Relaxed surfaces of AgKSnCaO4 (P21/c)

Miller indices refer to the conventional cell with roughly a = 12.2 Å, b = 6.7 Å, c = 5.7 Å, beta = 88.5°. A slab's termination, or an adsorbate's site, needn't be the most stable one. Unless it was free, the lattice is the bulk crystal's, which may come from another functional.

A (101) slab (8 Ag, 8 Ca, 8 K, 32 O and 8 Sn atoms), relaxed in r2SCAN+rVV10:
64
Lattice="6.7481 0 0 0 13.4516 0 0 0 25.3684" pbc="T T F"
O 4.439 13.229 7.893
O 0.652 13.334 8.213
K 5.891 8.413 8.425
Ca 2.529 12.172 8.376
K 2.522 8.564 8.461
O 0.611 10.625 8.564
Sn 5.897 12.049 8.556
Ag 4.227 1.652 8.812
O 1.05 6.296 8.766
O 4.369 10.55 8.851
O 4.079 6.402 8.977
Ag 0.836 1.7 9.075
Ca 5.927 4.974 9.169
O 4.006 3.659 9.404
Sn 2.56 5.121 9.364
O 1.044 3.642 9.751
O 2.734 12.132 10.645
O 5.735 12.137 10.598
Sn 4.205 10.722 10.947
Ca 0.876 10.848 10.95
O 2.691 9.378 11.225
K 0.857 7.427 11.296
Ag 5.941 0.573 11.434
O 2.436 5.24 11.425
K 4.264 7.238 11.449
O 5.77 9.356 11.418
Ag 2.568 0.554 11.487
O 6.094 5.193 11.49
Ca 4.254 3.685 11.753
Sn 0.86 3.846 11.844
O 6.121 2.481 12.145
O 2.379 2.461 12.329
O 4.369 10.99 13.039
O 0.627 10.971 13.223
Sn 5.888 9.606 13.525
Ca 2.494 9.766 13.615
O 0.978 4.095 13.95
K 2.484 6.214 13.92
O 4.312 8.211 13.944
O 0.654 8.259 13.879
Ag 0.807 12.878 13.934
Ag 4.181 12.897 13.881
O 4.057 4.073 14.143
K 5.891 6.025 14.072
Ca 5.872 2.604 14.418
Sn 2.543 2.73 14.421
O 4.014 1.32 14.723
O 1.013 1.315 14.77
O 5.704 9.809 15.617
Sn 4.188 8.331 16.005
O 2.742 9.793 15.965
Ca 0.821 8.478 16.2
Ag 5.912 11.751 16.293
O 2.669 7.05 16.392
O 2.379 2.902 16.517
O 5.698 7.155 16.602
Ag 2.521 11.8 16.557
Sn 0.852 1.402 16.812
O 6.137 2.827 16.804
K 4.226 4.888 16.908
K 0.857 5.038 16.944
Ca 4.22 1.28 16.992
O 6.097 0.118 17.155
O 2.309 0.222 17.475

A (22-1) slab (16 Ag, 16 Ca, 16 K, 64 O and 16 Sn atoms), relaxed in r2SCAN+rVV10:
128
Lattice="13.215 0 0 3.1774 13.6989 0 0 0 25.5268" pbc="T T F"
O 5.824 2.411 8.01
O 2.173 2.526 8.057
O 9.397 2.589 8.06
O 12.383 2.608 8.299
Ca 7.45 3.74 8.442
K 13.969 7.427 8.351
Ca 4.121 3.68 8.454
K 4.088 7.447 8.507
K 7.456 7.505 8.494
O 12.359 5.192 8.647
K 10.778 7.459 8.561
Sn 10.79 3.821 8.696
Sn 14.021 3.814 8.664
O 2.195 5.292 8.682
Ag 6.053 0.663 8.948
Ag 9.252 0.665 8.893
O 9.316 5.306 8.889
O 5.791 5.447 8.928
O 5.813 9.538 8.855
O 15.414 9.553 8.906
O 9.351 9.689 8.881
Ag 12.278 0.643 8.983
Ag 2.314 0.748 9.082
O 12.361 9.653 9.051
Ca 4.145 10.951 9.202
Ca 7.409 11.037 9.154
O 12.372 12.262 9.397
Sn 10.768 10.935 9.456
Sn 14.015 10.857 9.452
O 15.419 12.332 9.461
O 9.306 12.407 9.735
O 5.747 12.544 9.83
O 14.025 3.689 10.666
O 4.357 3.819 10.732
O 10.626 3.781 10.719
O 7.495 3.921 10.763
Sn 5.824 5.233 10.953
Sn 9.101 5.25 11.012
Ca 2.539 5.141 11.068
Ca 12.445 5.196 11.17
O 7.483 6.56 11.224
O 10.602 6.619 11.295
Ag 4.323 1.879 11.432
Ag 7.43 1.934 11.422
K 2.637 8.714 11.411
K 5.893 8.753 11.369
O 4.321 6.648 11.491
K 12.355 8.637 11.522
K 9.019 8.707 11.492
O 10.658 10.84 11.488
O 14.032 10.763 11.457
Ag 1.003 1.868 11.596
Ag 10.837 1.934 11.635
O 14.115 6.735 11.647
O 4.326 10.895 11.584
O 7.481 10.97 11.562
Ca 12.475 12.446 11.831
Ca 15.783 12.387 11.788
Sn 5.81 12.28 11.874
Sn 9.089 12.302 11.859
O 7.457 13.59 12.099
O 10.587 13.676 12.096
O 4.348 13.688 12.448
O 10.971 0.09 12.49
O 9.135 4.959 13.037
O 5.721 5.061 13.079
O 12.697 5.073 13.431
O 2.612 5.159 13.427
Ca 10.81 6.303 13.696
Ca 7.501 6.361 13.739
Sn 14.195 6.446 13.668
Sn 4.259 6.468 13.652
Ag 9.269 3.116 13.892
Ag 5.889 3.182 13.931
O 5.743 7.854 13.943
O 9.17 12.014 13.88
O 2.588 7.779 13.964
O 12.626 7.908 14.039
K 14.265 10.042 14.035
K 10.929 10.112 14.005
O 5.748 12.101 14.036
Ag 12.677 3.116 14.105
Ag 2.568 3.171 14.095
O 9.252 7.986 14.07
K 7.433 10.035 14.116
K 4.176 9.996 14.158
O 12.682 12.13 14.231
O 15.801 12.188 14.303
Ca 10.839 13.553 14.357
Sn 14.183 13.498 14.515
Ca 7.53 13.607 14.459
Sn 4.245 13.515 14.574
O 12.612 1.129 14.764
O 2.535 1.231 14.794
O 9.481 1.269 14.808
O 6.082 1.361 14.86
O 4.322 6.205 15.696
O 13.978 6.342 15.792
O 7.865 6.417 16.066
O 10.912 6.487 16.13
Sn 12.516 7.813 16.071
Sn 9.269 7.892 16.075
Ca 5.924 7.798 16.325
Ag 4.578 4.302 16.445
Ca 2.66 7.712 16.373
Ag 7.829 4.407 16.543
O 10.923 9.095 16.476
Ag 10.855 4.385 16.634
Ag 14.054 4.386 16.579
O 13.933 9.06 16.646
O 7.87 9.195 16.621
O 4.278 13.302 16.599
O 13.968 13.443 16.638
O 4.256 9.21 16.672
Sn 9.317 1.229 16.831
O 7.874 13.456 16.845
Sn 6.086 1.236 16.863
O 10.925 13.557 16.88
K 2.613 11.244 17.033
K 5.981 11.302 17.02
K 12.506 11.29 16.966
Ca 12.657 1.31 17.085
Ca 2.77 1.37 17.073
O 7.724 2.442 17.228
K 9.315 11.322 17.176
O 4.719 2.524 17.47
O 10.709 2.461 17.467
O 1.068 2.639 17.517

A (100) slab (4 Ag, 4 Ca, 4 K, 16 O and 4 Sn atoms), relaxed in r2SCAN+rVV10:
32
Lattice="5.6811 0 0 0 6.7481 0 0 0 27.7636" pbc="T T F"
K 1.058 0.693 8.027
K 3.899 2.681 8.027
O 3.083 0.711 9.56
O 0.243 2.663 9.56
O 3.314 4.351 9.68
O 0.474 5.771 9.68
Sn 5.155 4.24 10.686
Sn 2.314 5.882 10.686
Ca 5.093 0.841 10.906
Ca 2.253 2.533 10.906
O 1.254 4.391 11.796
O 4.095 5.731 11.796
O 1.494 0.619 11.861
O 4.335 2.755 11.861
Ag 1.543 0.803 13.902
Ag 4.384 2.571 13.902
Ag 1.297 4.177 13.861
Ag 4.138 5.945 13.861
O 1.346 3.993 15.903
O 4.187 6.129 15.903
O 1.586 1.017 15.968
O 4.427 2.357 15.968
Ca 3.428 4.215 16.857
Ca 0.588 5.907 16.857
Sn 3.367 0.866 17.078
Sn 0.527 2.508 17.078
O 5.208 0.977 18.084
O 2.367 2.397 18.084
O 5.438 4.085 18.204
O 2.598 6.037 18.204
K 1.782 4.067 19.736
K 4.623 6.055 19.736

A (201) slab (12 Ag, 12 Ca, 12 K, 48 O and 12 Sn atoms), relaxed in r2SCAN+rVV10:
96
Lattice="6.7481 0 0 0 16.5597 0 0 0 28.1946" pbc="T T F"
K 4.189 15.363 7.431
O 2.767 0.661 8.211
O 5.673 3.282 8.299
Ca 0.814 2.015 8.435
O 5.7 0.473 8.461
Ag 2.675 6.474 8.524
O 2.666 3.328 8.627
Sn 4.203 2.004 8.664
O 3.91 8.254 8.994
Ca 5.873 9.478 9.161
O 0.969 10.936 9.211
O 1.047 8.063 9.302
Sn 2.492 9.647 9.446
O 4.022 10.993 9.443
K 5.882 12.937 9.738
K 2.438 13.149 9.686
Ag 5.867 4.715 9.791
Ag 2.429 4.498 10.256
O 0.624 15.072 10.326
O 4.322 14.997 10.435
Sn 5.886 16.466 10.459
Ca 2.455 16.558 10.495
O 0.616 1.341 10.625
O 4.34 1.38 10.611
O 6.071 6.216 11.196
Ca 4.198 7.516 11.258
Sn 0.797 7.637 11.339
O 6.027 9.028 11.432
O 2.31 6.157 11.48
O 2.376 9.113 11.451
K 0.82 11.247 11.947
K 4.206 11.032 12.045
Ag 0.789 2.758 12.12
Ag 4.125 2.807 12.093
O 2.677 13.207 12.413
Sn 4.187 14.591 12.547
O 5.695 16.068 12.525
O 5.725 13.104 12.579
Ca 0.827 14.704 12.637
O 2.707 16.007 12.725
O 3.951 4.375 13.383
Ca 5.849 5.622 13.406
O 0.901 7.237 13.446
Sn 2.464 5.777 13.533
O 0.982 4.26 13.575
O 3.99 7.151 13.62
Ag 5.898 0.982 14.017
K 5.821 9.128 14.089
K 2.447 9.327 14.106
Ag 2.524 0.913 14.178
O 0.616 11.305 14.575
O 4.356 14.195 14.619
O 4.275 11.218 14.749
Sn 5.838 12.678 14.662
Ca 2.475 12.833 14.788
O 0.577 14.08 14.811
O 6.081 2.448 15.469
Ca 4.201 3.751 15.557
Sn 0.813 3.864 15.647
O 2.351 5.352 15.616
O 2.321 2.387 15.669
O 6.051 5.248 15.782
K 0.832 7.423 16.15
Ag 0.751 15.648 16.101
Ag 4.163 15.697 16.074
K 4.194 7.208 16.247
O 5.75 9.342 16.744
O 5.684 12.298 16.714
O 2.653 9.427 16.763
Sn 4.171 10.818 16.856
Ca 0.824 10.939 16.936
O 2.697 12.24 16.998
O 0.965 0.515 17.583
O 3.99 0.555 17.57
Ca 5.829 1.898 17.7
Sn 2.512 1.989 17.736
O 0.948 3.458 17.759
O 3.998 3.383 17.869
Ag 5.803 13.957 17.939
Ag 2.493 13.74 18.403
K 5.812 5.306 18.509
K 2.508 5.518 18.457
Sn 5.866 8.809 18.749
O 0.648 7.462 18.752
O 4.421 10.392 18.893
O 4.343 7.519 18.983
Ca 2.499 8.977 19.034
O 0.536 10.201 19.201
Sn 0.829 16.451 19.531
O 6.04 15.127 19.567
O 2.326 1.423 19.734
Ag 6.049 11.982 19.67
Ca 4.188 16.44 19.76
O 2.299 15.173 19.895
O 6.141 1.235 19.984
K 0.815 3.092 20.764
